Relaxed point defects in Pr2TeSiO4 (Pbcm)

Each is one defect in a periodic cell, named by the atoms that it adds and removes. Nearby atoms may have rearranged, and its site needn't be the most stable one. Unless it was free, the lattice is the bulk crystal's, which may come from another functional.

One O vacancy (O31Pr16Si8Te8, charge +2), loosely relaxed in r2SCAN:
63
Lattice="6.3729 -7.2928 0 -6.3729 -7.2928 0 0 0 -11.3018" pbc="T T T"
Si -0.659 -9.143 -11.295
Pr -3.814 -9.385 -11.232
Pr 3.946 -5.601 -11.213
Pr -2.328 -5.357 -11.197
O -1.572 -10.449 -10.872
O 1.712 -6.768 -10.899
O -1.656 -3.037 -10.832
O -0.046 -12.989 -10.219
O 0.385 -1.584 -10.065
O 0.352 -8.978 -10
O -0.206 -5.277 -10.008
Te -2.62 -7.774 -8.618
Te 2.559 -11.502 -8.456
Te 3.823 -7.838 -8.503
Pr 0.753 -6.979 -8.494
Te 2.616 -4.17 -8.472
Pr -0.689 -3.323 -8.468
Pr -0.658 -10.606 -8.444
Pr -5.704 -7.02 -8.376
O 0.24 -8.872 -6.962
O -0.302 -5.314 -6.964
O -0.281 -12.628 -6.913
O 0.28 -1.662 -6.939
O -1.692 -10.309 -6.084
O 1.713 -6.704 -6.075
O -1.712 -3.063 -6.075
O -4.641 -6.732 -5.892
Pr -3.926 -9.175 -5.755
Pr 2.452 -9.081 -5.67
Si -0.778 -9.015 -5.666
Si 0.712 -5.477 -5.666
Pr 3.891 -5.465 -5.65
Pr -2.466 -5.426 -5.711
Si 0.717 -12.779 -5.602
Si -0.741 -1.824 -5.647
O 4.639 -7.878 -5.251
O -1.807 -7.803 -5.261
O 1.689 -4.225 -5.272
O 1.662 -11.502 -5.221
O 0.258 -9.154 -4.389
O -0.312 -5.638 -4.382
O 0.287 -1.962 -4.37
O -0.318 -12.932 -4.332
Pr 0.599 -11.098 -2.952
Te -2.648 -10.189 -2.902
Pr 5.547 -7.644 -2.855
Pr 0.724 -3.937 -2.86
Pr -0.719 -7.538 -2.769
Te 2.542 -6.734 -2.828
Te -2.597 -3.245 -2.843
Te -4.223 -6.855 -1.961
O -0.54 -12.622 -1.422
O 0.334 -9.253 -1.314
O -0.28 -5.605 -1.267
O 0.276 -2.118 -1.313
O 4.728 -7.887 -0.469
O -1.639 -7.905 -0.383
O 1.809 -4.305 -0.429
Si 0.683 -12.681 -0.336
O 1.702 -11.441 -0.342
Pr 2.495 -9.121 -0.025
Si 0.785 -5.497 -0.013
Si -0.665 -1.826 -0.016

One O vacancy (O31Pr16Si8Te8, charge +1, atomic moments summing to 0.5 μB), loosely relaxed in r2SCAN:
63
Lattice="6.3729 -7.2928 0 -6.3729 -7.2928 0 0 0 -11.3018" pbc="T T T"
Pr 3.919 -5.525 -11.289
O -1.643 -10.409 -10.915
O 1.711 -6.742 -10.904
O -1.633 -3.049 -10.872
O 0.365 -1.563 -10.05
O -0.269 -12.688 -10.003
O 0.31 -8.968 -10.008
O -0.268 -5.315 -10.022
Te -2.636 -7.827 -8.6
Te 2.573 -11.535 -8.501
Pr -0.707 -10.637 -8.475
Te 3.786 -7.874 -8.48
Pr 0.723 -6.992 -8.482
Te 2.575 -4.199 -8.486
Pr -0.708 -3.345 -8.479
Pr -5.728 -7.002 -8.365
O 0.263 -8.929 -6.957
O -0.304 -12.597 -6.903
O -0.32 -5.321 -6.948
O 0.282 -1.678 -6.933
O -1.718 -10.337 -6.083
O 1.695 -6.709 -6.061
O -4.68 -6.716 -5.982
O -1.719 -3.069 -6.049
Pr -3.918 -9.135 -5.678
Si -0.754 -9.082 -5.666
Si 0.704 -5.473 -5.659
Si 0.714 -12.751 -5.611
Pr 2.453 -9.078 -5.627
Pr -2.483 -5.441 -5.626
Pr 3.887 -5.446 -5.614
Si -0.74 -1.828 -5.64
O -1.758 -7.847 -5.276
O 1.675 -4.219 -5.263
O 1.695 -11.502 -5.228
O 4.667 -7.863 -5.247
O 0.268 -9.236 -4.379
O -0.313 -5.634 -4.367
O 0.294 -1.975 -4.363
O -0.31 -12.903 -4.331
Te -2.577 -10.377 -2.868
Pr 0.7 -11.203 -2.835
Pr -0.736 -7.596 -2.818
Pr 5.652 -7.596 -2.832
Te 2.564 -6.743 -2.835
Pr 0.723 -3.949 -2.846
Te -2.558 -3.114 -2.805
Te -3.863 -6.74 -2.621
O -0.339 -12.861 -1.298
O 0.324 -9.261 -1.297
O -0.282 -5.626 -1.291
O 0.325 -1.995 -1.3
O 1.702 -11.482 -0.385
O -1.687 -7.897 -0.409
O 4.698 -7.867 -0.427
O 1.737 -4.256 -0.417
Si 0.712 -12.723 -0.031
Pr -3.847 -9.265 -0.02
Si -0.694 -9.128 -0.005
Pr 2.491 -9.105 -0.002
Si 0.748 -5.49 -0.009
Pr -2.392 -5.401 -0.02
Si -0.677 -1.797 -0.009

One Te vacancy (O32Pr16Si8Te7, charge +2), loosely relaxed in r2SCAN:
63
Lattice="6.3729 -7.2928 0 -6.3729 -7.2928 0 0 0 -11.3018" pbc="T T T"
Si 0.746 -5.508 -11.295
Si -0.746 -1.781 -11.232
O -1.737 -10.35 -10.907
O 1.732 -6.757 -10.881
O -4.624 -6.679 -10.871
O -1.67 -3.074 -10.869
O -0.275 -12.619 -10.013
O 0.275 -8.963 -10.032
O -0.287 -5.371 -10.005
O 0.261 -1.616 -9.929
Te 2.622 -11.082 -8.482
Pr -0.729 -10.669 -8.484
Te -2.594 -7.858 -8.482
Pr 0.635 -7.078 -8.483
Pr -5.555 -6.952 -8.484
Te 2.742 -4.583 -8.483
Pr -0.577 -3.445 -8.483
O -0.274 -12.618 -6.954
O -0.287 -5.371 -6.961
O 0.263 -1.617 -7.037
O 0.273 -8.963 -6.933
O -1.739 -10.351 -6.056
O 1.732 -6.758 -6.084
O -4.624 -6.679 -6.092
O -1.669 -3.075 -6.098
Si 0.735 -12.762 -5.658
Si 0.746 -5.508 -5.671
Si -0.745 -1.782 -5.736
Pr -3.911 -9.055 -5.597
Si -0.75 -9.116 -5.65
Pr 2.434 -9.124 -5.564
Pr -2.451 -5.436 -5.632
O 4.587 -7.839 -5.5
Pr 3.909 -5.398 -5.548
O 1.677 -4.218 -5.284
O 1.699 -11.514 -5.23
O -1.719 -7.863 -5.245
O -0.28 -12.957 -4.368
O 0.268 -9.283 -4.356
O -0.277 -5.649 -4.378
O 0.256 -1.893 -4.424
Pr 0.71 -11.258 -2.831
Te -2.597 -10.412 -2.832
Pr -0.731 -7.602 -2.832
Pr 5.677 -7.592 -2.831
Te 2.576 -6.775 -2.832
Te -3.791 -6.742 -2.831
Pr 0.684 -3.96 -2.832
Te -2.558 -3.083 -2.833
O -0.279 -12.956 -1.295
O 0.269 -9.282 -1.307
O -0.278 -5.647 -1.286
O 0.256 -1.893 -1.241
O 1.698 -11.513 -0.435
O -1.718 -7.862 -0.418
O 1.677 -4.219 -0.382
O 4.586 -7.838 -0.171
Pr -3.914 -9.055 -0.067
Pr 2.435 -9.123 -0.098
Pr 3.911 -5.395 -0.12
Si 0.735 -12.762 -0.006
Si -0.749 -9.115 -0.013
Pr -2.45 -5.436 -0.031

One Te vacancy (O32Pr16Si8Te7, charge +1, atomic moments summing to 0.4 μB), loosely relaxed in r2SCAN:
63
Lattice="6.3729 -7.2928 0 -6.3729 -7.2928 0 0 0 -11.3018" pbc="T T T"
Pr 2.449 -9.117 -11.291
Si 0.74 -5.488 -11.299
Si -0.749 -1.78 -11.236
O -1.713 -10.357 -10.911
O -4.652 -6.707 -10.895
O 1.739 -6.725 -10.892
O -1.698 -3.049 -10.838
O -0.304 -12.636 -10.022
O 0.285 -8.968 -10.02
O -0.283 -5.348 -10.011
O 0.26 -1.623 -9.938
Te 2.587 -11.349 -8.483
Pr -0.72 -10.667 -8.484
Te -2.575 -7.87 -8.486
Pr 0.754 -7.06 -8.483
Pr -5.592 -6.967 -8.484
Te 2.681 -4.434 -8.486
Pr -0.638 -3.422 -8.483
O -0.282 -5.347 -6.954
O 0.261 -1.624 -7.027
O -0.304 -12.635 -6.945
O 0.283 -8.968 -6.946
O -1.716 -10.357 -6.054
O -4.651 -6.707 -6.071
O 1.739 -6.726 -6.071
O -1.698 -3.05 -6.127
Si 0.723 -12.771 -5.657
Si -0.733 -9.115 -5.655
Pr 2.449 -9.118 -5.676
Si 0.741 -5.488 -5.666
Si -0.748 -1.782 -5.728
Pr -3.91 -9.079 -5.628
Pr -2.459 -5.455 -5.644
Pr 3.903 -5.404 -5.558
O 4.612 -7.831 -5.426
O 1.693 -11.52 -5.252
O -1.711 -7.867 -5.254
O 1.681 -4.208 -5.266
O -0.286 -12.941 -4.359
O 0.292 -9.27 -4.369
O -0.28 -5.639 -4.374
O 0.255 -1.92 -4.423
Pr 0.736 -11.237 -2.832
Te -2.578 -10.402 -2.831
Pr -0.712 -7.597 -2.832
Pr 5.653 -7.593 -2.833
Te -3.798 -6.74 -2.83
Te 2.579 -6.741 -2.83
Pr 0.688 -3.944 -2.831
Te -2.554 -3.082 -2.83
O -0.286 -12.941 -1.306
O 0.294 -9.269 -1.295
O -0.279 -5.64 -1.29
O 0.254 -1.917 -1.24
O 1.691 -11.519 -0.414
O -1.709 -7.867 -0.413
O 1.679 -4.208 -0.399
O 4.61 -7.83 -0.235
Pr 3.904 -5.401 -0.11
Si 0.722 -12.771 -0.007
Pr -3.912 -9.078 -0.038
Si -0.731 -9.114 -0.01
Pr -2.458 -5.454 -0.021

One Pr vacancy (O32Pr15Si8Te8, charge -3), loosely relaxed in r2SCAN:
63
Lattice="6.3729 -7.2928 0 -6.3729 -7.2928 0 0 0 -11.3018" pbc="T T T"
Si 0.733 -12.797 -11.287
Si -0.728 -9.118 -11.299
Pr 3.947 -5.486 -11.262
Pr 2.471 -9.161 -11.248
Pr -3.951 -9.074 -11.165
Pr -2.493 -5.512 -11.247
O -4.626 -6.742 -11.058
O -1.754 -3.091 -10.979
O -1.742 -10.329 -10.908
O 1.682 -6.722 -10.911
O -0.331 -12.528 -10.097
O 0.298 -1.834 -10.094
O 0.313 -9.002 -10.021
O -0.279 -5.286 -10.014
Te 2.595 -11.475 -8.483
Pr -0.645 -10.761 -8.482
Te -2.539 -7.769 -8.481
Te 3.779 -7.799 -8.48
Pr 0.688 -7.008 -8.481
Te 2.601 -4.19 -8.483
Pr -0.703 -3.253 -8.482
O -0.331 -12.526 -6.865
O 0.312 -9.002 -6.941
O -0.279 -5.286 -6.949
O 0.296 -1.836 -6.868
O -1.744 -10.329 -6.053
O 1.681 -6.723 -6.05
O -1.756 -3.093 -5.978
O -4.626 -6.743 -5.905
Pr -3.952 -9.075 -5.799
Si 0.733 -12.797 -5.677
Pr 2.472 -9.163 -5.712
Si -0.729 -9.118 -5.664
Pr -2.495 -5.512 -5.719
Si 0.729 -5.455 -5.657
Pr 3.945 -5.486 -5.701
Si -0.734 -1.866 -5.616
O 1.703 -11.523 -5.262
O 4.681 -7.881 -5.252
O -1.657 -7.838 -5.269
O 1.718 -4.219 -5.263
O 0.291 -9.277 -4.369
O -0.287 -5.6 -4.363
O -0.273 -12.932 -4.34
O 0.28 -1.984 -4.312
Pr 0.735 -11.248 -2.829
Te -2.58 -10.307 -2.828
Pr -0.716 -7.58 -2.83
Pr 5.674 -7.573 -2.83
Te 2.593 -6.674 -2.83
Te -3.717 -6.643 -2.832
Pr 0.742 -3.918 -2.83
Te -2.623 -3.009 -2.825
O -0.273 -12.932 -1.321
O 0.292 -9.276 -1.291
O -0.287 -5.599 -1.297
O 0.281 -1.982 -1.347
O 1.701 -11.523 -0.4
O 4.683 -7.88 -0.409
O -1.656 -7.838 -0.394
O 1.717 -4.219 -0.4
Si 0.729 -5.455 -0.004
Si -0.733 -1.864 -0.043

One Pr vacancy (O32Pr15Si8Te8, charge -2, atomic moments summing to 0.6 μB), loosely relaxed in r2SCAN:
63
Lattice="6.3729 -7.2928 0 -6.3729 -7.2928 0 0 0 -11.3018" pbc="T T T"
Si 0.736 -12.773 -11.292
Si -0.744 -9.107 -11.3
Pr -3.958 -9.019 -11.215
O -4.614 -6.704 -11.048
O -1.755 -3.087 -11
O -1.778 -10.299 -10.9
O 1.713 -6.72 -10.924
O -0.336 -12.5 -10.109
O 0.314 -1.839 -10.095
O 0.303 -9.002 -10.032
O -0.265 -5.302 -10.024
Te 2.662 -11.471 -8.482
Pr -0.658 -10.761 -8.482
Te 3.599 -8.177 -8.48
Te -2.589 -7.689 -8.481
Pr 0.658 -7.046 -8.481
Te 2.652 -4.361 -8.483
Pr -0.585 -3.312 -8.483
O -0.338 -12.5 -6.854
O 0.301 -9.002 -6.93
O -0.264 -5.302 -6.938
O 0.312 -1.842 -6.867
O -1.78 -10.3 -6.061
O 1.714 -6.72 -6.037
O -1.757 -3.09 -5.959
O -4.616 -6.705 -5.914
Si 0.734 -12.773 -5.671
Si -0.746 -9.107 -5.662
Pr -3.958 -9.019 -5.75
Pr -2.479 -5.464 -5.658
Pr 2.458 -9.102 -5.583
Si 0.746 -5.463 -5.65
Pr 3.951 -5.407 -5.599
Si -0.735 -1.86 -5.625
O 4.688 -7.863 -5.271
O -1.666 -7.824 -5.258
O 1.717 -4.213 -5.25
O 1.701 -11.5 -5.246
O 0.261 -9.279 -4.357
O -0.272 -5.611 -4.355
O -0.266 -12.924 -4.331
O 0.279 -1.973 -4.313
Pr 0.735 -11.257 -2.83
Te -2.566 -10.379 -2.831
Pr -0.734 -7.585 -2.83
Pr 5.684 -7.579 -2.83
Te -3.74 -6.701 -2.83
Te 2.577 -6.745 -2.829
Pr 0.742 -3.923 -2.83
Te -2.581 -3.075 -2.827
O -0.265 -12.924 -1.329
O 0.263 -9.278 -1.304
O -0.272 -5.609 -1.305
O 0.28 -1.971 -1.347
O 1.701 -11.499 -0.417
O 4.689 -7.862 -0.391
O -1.664 -7.823 -0.404
O 1.717 -4.213 -0.411
Pr 2.458 -9.098 -0.076
Pr 3.954 -5.405 -0.062
Pr -2.478 -5.462 -0.005
Si 0.746 -5.463 -0.01
Si -0.734 -1.858 -0.035

One Si vacancy (O32Pr16Si7Te8, charge -4), relaxed in r2SCAN:
63
Lattice="6.3729 -7.2928 0 -6.3729 -7.2928 0 0 0 -11.3018" pbc="T T T"
Pr -3.869 -9.089 -11.26
Si -0.701 -9.088 -11.279
O -1.668 -10.343 -10.906
O 1.657 -6.717 -10.893
O -1.681 -3.076 -10.915
O -4.423 -6.953 -10.755
O 0.319 -8.965 -9.995
O -0.313 -5.31 -9.998
O 0.289 -1.72 -10.022
O -0.658 -12.656 -9.698
Pr -5.67 -6.889 -8.776
Te 2.571 -11.504 -8.469
Pr -0.715 -10.709 -8.504
Pr 0.708 -6.999 -8.502
Pr -0.733 -3.348 -8.506
Te -2.483 -7.886 -8.367
Te 3.735 -7.923 -8.443
Te 2.526 -4.16 -8.434
O 0.292 -1.639 -6.996
O -0.268 -12.597 -6.917
O 0.337 -8.983 -6.881
O -0.294 -5.312 -6.935
O 1.707 -6.708 -6.066
O -1.673 -3.054 -6.094
O -1.686 -10.386 -6.015
O -4.615 -6.713 -6.018
Si 0.762 -12.763 -5.651
Pr -3.909 -9.108 -5.722
Si 0.73 -5.471 -5.652
Si -0.704 -1.793 -5.693
Si -0.705 -9.142 -5.615
Pr 2.464 -9.123 -5.587
Pr -2.469 -5.466 -5.648
Pr 3.953 -5.466 -5.649
O 1.753 -11.516 -5.285
O 4.683 -7.845 -5.292
O -1.678 -7.884 -5.214
O 1.7 -4.228 -5.239
O -0.267 -12.932 -4.386
O -0.293 -5.633 -4.37
O 0.337 -1.948 -4.425
O 0.291 -9.293 -4.311
Te -2.634 -10.322 -2.865
Te 2.528 -6.775 -2.871
Te -2.484 -3.068 -2.944
Pr -0.734 -7.595 -2.8
Pr 5.657 -7.53 -2.801
Te -3.805 -6.721 -2.834
Pr 0.703 -3.934 -2.804
Pr 0.706 -11.34 -2.524
O -0.654 -12.872 -1.61
O 0.29 -9.215 -1.283
O -0.313 -5.634 -1.309
O 0.319 -1.971 -1.311
O 1.95 -11.277 -0.549
O -1.685 -7.865 -0.39
O 4.703 -7.89 -0.401
O 1.653 -4.221 -0.416
Pr 2.504 -9.142 -0.04
Pr -2.763 -5.469 -0.002
Si 0.687 -5.471 -0.003
Pr 4.119 -5.469 -0.003
Si -0.701 -1.849 -0.026

One Si vacancy (O32Pr16Si7Te8, charge -3, atomic moments summing to 0.6 μB), loosely relaxed in r2SCAN:
63
Lattice="6.3729 -7.2928 0 -6.3729 -7.2928 0 0 0 -11.3018" pbc="T T T"
Si -0.701 -9.084 -11.278
Pr -2.734 -5.498 -11.272
Pr 4.098 -5.491 -11.258
Pr -3.878 -9.118 -11.157
O -1.666 -10.343 -10.916
O 1.664 -6.715 -10.895
O -1.688 -3.07 -10.916
O -4.413 -6.96 -10.738
O 0.326 -8.975 -9.994
O -0.306 -5.304 -9.998
O 0.268 -1.705 -10.014
O -0.657 -12.656 -9.688
Pr -5.672 -6.885 -8.765
Te 2.557 -11.486 -8.475
Pr -0.704 -10.707 -8.505
Pr 0.71 -6.999 -8.504
Pr -0.739 -3.341 -8.51
Te -2.46 -7.856 -8.359
Te 3.741 -7.877 -8.426
Te 2.533 -4.13 -8.446
O 0.276 -1.645 -6.998
O -0.248 -12.607 -6.925
O 0.33 -9.021 -6.868
O -0.276 -5.303 -6.947
O 1.7 -6.722 -6.08
O -1.676 -3.075 -6.101
O -1.7 -10.415 -5.968
O -4.612 -6.741 -6.025
Pr -3.926 -9.156 -5.795
Pr 3.958 -5.545 -5.761
Si 0.771 -12.787 -5.651
Pr -2.448 -5.515 -5.693
Si 0.746 -5.467 -5.661
Si -0.714 -1.812 -5.691
Si -0.707 -9.169 -5.595
Pr 2.461 -9.183 -5.628
O 1.776 -11.558 -5.271
O 4.659 -7.88 -5.272
O 1.735 -4.236 -5.253
O -1.656 -7.893 -5.209
O -0.266 -12.948 -4.39
O -0.283 -5.616 -4.381
O 0.326 -1.954 -4.424
O 0.297 -9.327 -4.292
Te 2.558 -6.665 -2.882
Te -2.501 -3.137 -2.949
Te -2.787 -10.008 -2.824
Pr -0.626 -7.548 -2.804
Pr 5.627 -7.51 -2.807
Te -3.747 -6.791 -2.829
Pr 0.666 -3.898 -2.802
Pr 0.691 -11.322 -2.52
O -0.736 -12.806 -1.652
O 0.297 -9.221 -1.283
O -0.301 -5.615 -1.308
O 0.304 -1.946 -1.308
O 1.966 -11.309 -0.581
O 4.68 -7.884 -0.409
O -1.665 -7.846 -0.373
O 1.667 -4.211 -0.413
Pr 2.502 -9.179 -0.004
Si 0.701 -5.461 0
Si -0.714 -1.836 -0.025

One interstitial O atom (O33Pr16Si8Te8, charge -2), loosely relaxed in r2SCAN:
65
Lattice="6.3729 -7.2928 0 -6.3729 -7.2928 0 0 0 -11.3018" pbc="T T T"
Si -0.689 -9.103 -11.263
Si 0.782 -5.459 -11.283
Si -0.625 -1.613 -11.293
Pr 2.521 -9.133 -11.234
O 1.716 -6.732 -10.868
O -1.648 -10.349 -10.85
O -1.648 -2.909 -10.784
O -4.244 -6.512 -10.552
O -0.232 -12.767 -10.045
O 0.337 -8.962 -9.971
O -0.248 -5.277 -10.002
O 0.371 -1.654 -9.926
Pr -0.651 -10.695 -8.497
Pr 0.75 -6.994 -8.466
Pr -0.672 -3.296 -8.497
Te 2.619 -11.407 -8.421
Te -2.479 -7.931 -8.375
Te 3.839 -7.815 -8.406
Pr -5.524 -6.97 -8.447
Te 2.623 -4.216 -8.427
O -0.23 -12.621 -6.921
O 0.348 -8.999 -6.923
O -0.257 -5.319 -6.936
O 0.352 -1.667 -6.904
O -1.633 -10.405 -5.997
O -4.611 -6.72 -6.015
O 1.712 -6.739 -6.039
O -1.624 -3.088 -5.999
Pr 2.524 -9.157 -5.657
Pr -2.419 -5.487 -5.663
Pr 3.952 -5.527 -5.661
Si 0.772 -12.772 -5.617
Pr -3.849 -9.154 -5.634
Si -0.667 -9.141 -5.629
Si 0.758 -5.476 -5.643
Si -0.668 -1.819 -5.612
O 1.739 -4.234 -5.252
O 1.751 -11.526 -5.233
O -1.639 -7.889 -5.223
O 4.702 -7.882 -5.247
O -0.271 -5.626 -4.361
O -0.255 -12.934 -4.346
O 0.356 -9.267 -4.339
O 0.354 -1.956 -4.328
Pr 0.728 -11.232 -2.757
Te -2.564 -10.323 -2.803
Pr -0.648 -7.59 -2.796
Te -3.7 -6.703 -2.837
Te 2.617 -6.708 -2.847
Pr 0.759 -3.951 -2.8
Te -2.564 -3.07 -2.799
Pr 5.734 -7.572 -2.697
O -0.419 -12.696 -1.346
O -0.228 -5.624 -1.28
O 0.161 -2.277 -1.307
O 0.341 -9.258 -1.247
O -5.884 -7.431 -0.565
O 1.695 -11.691 -0.49
O 4.496 -7.872 -0.399
O -1.634 -7.836 -0.368
O 1.782 -4.238 -0.376
Si 0.765 -13.075 -0.081
Pr -3.939 -8.862 -0.081
Pr 3.952 -5.406 -0.023
Pr -2.408 -5.284 -0.034

One interstitial O atom (O33Pr16Si8Te8, charge -1, atomic moments summing to 0.6 μB), loosely relaxed in r2SCAN:
65
Lattice="6.3729 -7.2928 0 -6.3729 -7.2928 0 0 0 -11.3018" pbc="T T T"
Si -0.696 -9.123 -11.275
Pr 2.509 -9.104 -11.269
Si 0.774 -5.465 -11.274
Si -0.618 -1.609 -11.285
O -1.648 -10.376 -10.871
O 1.684 -6.753 -10.875
O -1.647 -2.888 -10.767
O -4.227 -6.499 -10.538
O -0.22 -12.774 -10.047
O 0.327 -8.985 -9.981
O -0.258 -5.277 -9.987
O 0.375 -1.659 -9.911
Pr -0.597 -10.749 -8.515
Pr 0.626 -7.056 -8.466
Pr -0.641 -3.316 -8.496
Te 2.658 -11.338 -8.431
Te -2.578 -8.157 -8.404
Te 3.751 -7.755 -8.428
Pr -5.498 -6.973 -8.448
Te 2.784 -4.548 -8.442
O -0.222 -12.628 -6.916
O 0.33 -9.007 -6.925
O -0.272 -5.309 -6.942
O 0.356 -1.652 -6.912
O -1.659 -10.398 -5.97
O -4.567 -6.68 -6.03
O 1.699 -6.732 -6.032
O -1.639 -3.043 -6.025
Si 0.757 -5.46 -5.654
Si 0.789 -12.754 -5.622
Si -0.686 -9.134 -5.632
Pr 2.501 -9.085 -5.61
Pr -2.415 -5.394 -5.592
Si -0.672 -1.788 -5.623
Pr -3.854 -9.065 -5.528
Pr 3.972 -5.448 -5.533
O 4.703 -7.845 -5.261
O 1.735 -4.205 -5.286
O 1.75 -11.495 -5.236
O -1.641 -7.862 -5.243
O -0.264 -5.602 -4.36
O -0.222 -12.932 -4.338
O 0.337 -9.253 -4.338
O 0.339 -1.939 -4.329
Pr 0.738 -11.228 -2.761
Te -2.56 -10.361 -2.802
Pr -0.646 -7.589 -2.794
Te -3.707 -6.726 -2.844
Te 2.6 -6.744 -2.844
Pr 0.751 -3.954 -2.796
Te -2.547 -3.09 -2.817
Pr 5.747 -7.578 -2.689
O -0.395 -12.707 -1.362
O 0.336 -9.266 -1.259
O -0.237 -5.616 -1.275
O 0.16 -2.283 -1.302
O -5.869 -7.434 -0.554
O 1.702 -11.693 -0.499
O 4.51 -7.865 -0.408
O -1.635 -7.848 -0.371
O 1.774 -4.238 -0.349
Si 0.777 -13.075 -0.08
Pr -3.936 -8.848 -0.115
Pr 3.965 -5.383 -0.104
Pr -2.411 -5.258 -0.051

One interstitial Te atom (O32Pr16Si8Te9, charge -2), loosely relaxed in r2SCAN:
65
Lattice="6.3729 -7.2928 0 -6.3729 -7.2928 0 0 0 -11.3018" pbc="T T T"
Pr 2.378 -9.083 -11.223
O -1.787 -10.343 -10.966
O 1.699 -6.731 -10.991
O -4.669 -6.638 -10.919
O -1.784 -3.043 -10.934
O -0.324 -12.562 -10.06
O -0.168 -5.154 -10.106
O 0.235 -1.619 -10.113
O 0.088 -8.835 -10.013
Te 2.21 -10.801 -8.481
Pr -0.837 -10.654 -8.479
Te -3.435 -8.979 -8.469
Te 3.977 -7.857 -8.468
Pr 0.688 -7.03 -8.469
Pr -5.623 -6.9 -8.476
Te -2.335 -6.181 -8.475
Te 2.663 -4.771 -8.49
Pr -0.716 -3.359 -8.473
O -0.319 -12.558 -6.9
O 0.088 -8.845 -6.94
O -0.166 -5.157 -6.847
O 0.237 -1.622 -6.838
O -1.788 -10.353 -5.983
O 1.7 -6.736 -5.966
O -4.667 -6.642 -6.035
O -1.784 -3.049 -6.015
Pr 2.379 -9.09 -5.742
Si 0.707 -12.717 -5.632
Si -0.846 -9.073 -5.63
Pr 3.906 -5.456 -5.613
Si 0.78 -5.445 -5.587
Pr -2.442 -5.343 -5.553
Si -0.81 -1.806 -5.616
Pr -4.009 -9.011 -5.481
O 1.653 -11.458 -5.209
O 4.597 -7.855 -5.189
O -1.807 -7.814 -5.23
O 1.755 -4.204 -5.168
O 0.218 -9.217 -4.367
O -0.304 -12.904 -4.336
O -0.28 -5.607 -4.318
O 0.189 -1.987 -4.301
Pr 0.68 -11.185 -2.826
Te -2.571 -10.35 -2.82
Pr -0.746 -7.559 -2.824
Pr 5.563 -7.576 -2.826
Te -3.868 -6.711 -2.819
Te 2.551 -6.689 -2.83
Pr 0.708 -3.931 -2.824
Te -2.652 -3.071 -2.83
O -0.304 -12.902 -1.321
O 0.218 -9.211 -1.282
O -0.284 -5.606 -1.334
O 0.189 -1.983 -1.348
O 4.598 -7.849 -0.462
O 1.75 -4.201 -0.488
O 1.651 -11.456 -0.447
O -1.809 -7.808 -0.421
Pr -4.01 -9.003 -0.164
Si 0.777 -5.443 -0.065
Pr 3.905 -5.446 -0.051
Pr -2.446 -5.338 -0.091
Si 0.704 -12.714 -0.024
Si -0.845 -9.064 -0.02
Si -0.811 -1.801 -0.034

One interstitial Te atom (O32Pr16Si8Te9, charge -1, atomic moments summing to 0.6 μB), loosely relaxed in r2SCAN:
65
Lattice="6.3729 -7.2928 0 -6.3729 -7.2928 0 0 0 -11.3018" pbc="T T T"
Pr 2.378 -9.066 -11.237
O -1.773 -10.348 -10.967
O 1.695 -6.703 -10.967
O -4.671 -6.659 -10.915
O -1.788 -3.04 -10.936
O -0.319 -12.58 -10.051
O -0.171 -5.142 -10.066
O 0.219 -1.628 -10.082
O 0.111 -8.841 -10.006
Te 2.275 -10.89 -8.484
Pr -0.76 -10.66 -8.478
Te -3.405 -9.036 -8.474
Te 3.887 -7.84 -8.477
Pr 0.684 -7.003 -8.474
Pr -5.658 -6.938 -8.477
Te -2.349 -6.343 -8.475
Te 2.734 -4.717 -8.479
Pr -0.794 -3.345 -8.476
O -0.316 -12.577 -6.906
O 0.114 -8.845 -6.945
O -0.17 -5.144 -6.886
O 0.218 -1.627 -6.872
O -1.771 -10.353 -5.984
O -4.671 -6.661 -6.037
O 1.697 -6.704 -5.988
O -1.787 -3.043 -6.018
Pr 2.38 -9.071 -5.72
Si 0.709 -12.728 -5.634
Si -0.835 -9.067 -5.637
Si 0.769 -5.42 -5.606
Pr 3.908 -5.429 -5.579
Pr -2.457 -5.344 -5.558
Si -0.813 -1.797 -5.625
Pr -4.007 -9.002 -5.443
O 1.656 -11.467 -5.215
O -1.805 -7.815 -5.237
O 4.594 -7.845 -5.202
O 1.742 -4.18 -5.178
O 0.223 -9.211 -4.37
O -0.301 -12.905 -4.336
O -0.291 -5.591 -4.338
O 0.191 -1.97 -4.313
Pr 0.68 -11.187 -2.826
Te -2.578 -10.364 -2.823
Pr -0.741 -7.557 -2.824
Pr 5.565 -7.571 -2.826
Te -3.851 -6.712 -2.826
Te 2.53 -6.697 -2.826
Pr 0.688 -3.924 -2.824
Te -2.639 -3.06 -2.825
O -0.301 -12.904 -1.318
O 0.222 -9.208 -1.279
O -0.294 -5.59 -1.312
O 0.192 -1.969 -1.339
O 4.596 -7.843 -0.452
O 1.74 -4.18 -0.476
O 1.654 -11.466 -0.44
O -1.807 -7.812 -0.414
Pr -4.008 -9 -0.205
Pr 3.908 -5.426 -0.076
Pr -2.459 -5.341 -0.088
Si 0.708 -12.727 -0.02
Si -0.836 -9.063 -0.012
Si 0.767 -5.419 -0.045
Si -0.812 -1.796 -0.027
